Relaxed structures from a DFT study of NiP3 (Im-3)

They can include metastable forms and reference structures, such as a clean host or a free molecule. Learned potentials proposed many of the starting structures, and made any amorphous part.

A crystal (NiP3), relaxed in rev-vdW-DF2:
{"group": "Im-3", "cell": {"a": 7.828}, "sites": [["Ni", "8c", 0.25, 0.25, 0.25], ["P", "24g", 0, 0.1433, 0.3553]]}
